Relaxed structures from a DFT study of the gas-phase ligand exchange Si(OCH3)4 + AlH3 → SiH(OCH3)3 + AlH2(CH3O)

They can include metastable forms and fragments. Learned potentials proposed many of the starting structures.

A free molecule (4 C, 12 H, 4 O and 1 Si atoms, singlet), relaxed in ωB97X-D3(BJ):
21
pbc="F F F"
C 2.308 1.303 -0.342
H 2.296 1.757 0.662
H 3.349 1.093 -0.628
H 1.883 2.024 -1.061
O 1.587 0.08 -0.356
Si -0.001 0.001 -0.001
O -0.956 0.717 -1.109
C -1.11 0.202 -2.423
H -0.142 0.16 -2.951
H -1.785 0.869 -2.979
H -1.544 -0.811 -2.402
O -0.224 0.781 1.411
C -1.515 1.018 1.951
H -2.12 1.64 1.271
H -1.398 1.546 2.909
H -2.051 0.071 2.133
O -0.41 -1.575 0.049
C 0.318 -2.523 0.814
H -0.165 -3.505 0.697
H 1.362 -2.593 0.468
H 0.318 -2.256 1.885

A free molecule (3 C, 10 H, 3 O and 1 Si atoms, singlet), relaxed in ωB97X-D3(BJ):
17
pbc="F F F"
C 2.236 1.156 -0.81
H 2.761 2.104 -0.618
H 2.991 0.367 -0.974
H 1.629 1.26 -1.724
O 1.422 0.863 0.314
Si 0.455 -0.445 0.408
H 1.193 -1.705 0.641
O -0.544 -0.269 1.683
C -1.36 0.88 1.858
H -0.745 1.782 2.009
H -2.016 1.043 0.985
H -1.989 0.724 2.747
O -0.346 -0.531 -1.021
C -1.239 -1.594 -1.308
H -2.174 -1.495 -0.73
H -1.484 -1.565 -2.381
H -0.79 -2.576 -1.079

The products' complex (1 Al, 4 C, 15 H, 4 O and 1 Si atoms, singlet), relaxed in ωB97X-D3(BJ):
25
pbc="F F F"
C -2.036 0.177 2.149
H -2.328 1.173 1.777
H -2.936 -0.337 2.522
H -1.307 0.3 2.964
O -1.47 -0.564 1.085
Si -0.295 0.27 -0.16
O -0.159 -1.446 -0.541
C 0.628 -2.041 -1.578
H 1.688 -1.804 -1.427
H 0.476 -3.13 -1.533
H 0.307 -1.658 -2.554
O 0.644 0.725 1.118
C 1.886 1.394 1.033
H 1.742 2.487 0.972
H 2.462 1.175 1.947
H 2.471 1.068 0.159
O 0.654 0.653 -1.501
C 0.656 1.941 -2.067
H 1.436 2.58 -1.614
H -0.318 2.448 -1.937
H 0.862 1.865 -3.147
Al -1.12 -2.308 0.795
H -1.447 1.148 -0.502
H -0.166 -2.989 1.867
H -2.33 -3.129 0.174

The reactants' complex (1 Al, 4 C, 15 H, 4 O and 1 Si atoms, singlet), relaxed in ωB97X-D3(BJ):
25
pbc="F F F"
C 3.115 0.283 -0.378
H 3.33 0.715 0.612
H 3.929 -0.403 -0.656
H 3.065 1.095 -1.122
O 1.9 -0.459 -0.353
Si 0.477 0.229 0.012
O -0.069 1.267 -1.096
C -0.645 0.894 -2.342
H -0.659 1.782 -2.99
H -1.678 0.542 -2.195
H -0.059 0.102 -2.836
O 0.604 0.963 1.439
C -0.32 1.886 2.011
H 0.227 2.508 2.734
H -1.124 1.343 2.532
H -0.768 2.527 1.237
O -0.562 -1.096 0.054
C -0.085 -2.431 0.35
H -0.897 -3.127 0.102
H 0.801 -2.642 -0.26
H 0.156 -2.504 1.42
Al -2.483 -0.892 0.392
H -2.59 0.696 0.235
H -3.086 -1.799 -0.781
H -2.58 -1.478 1.88
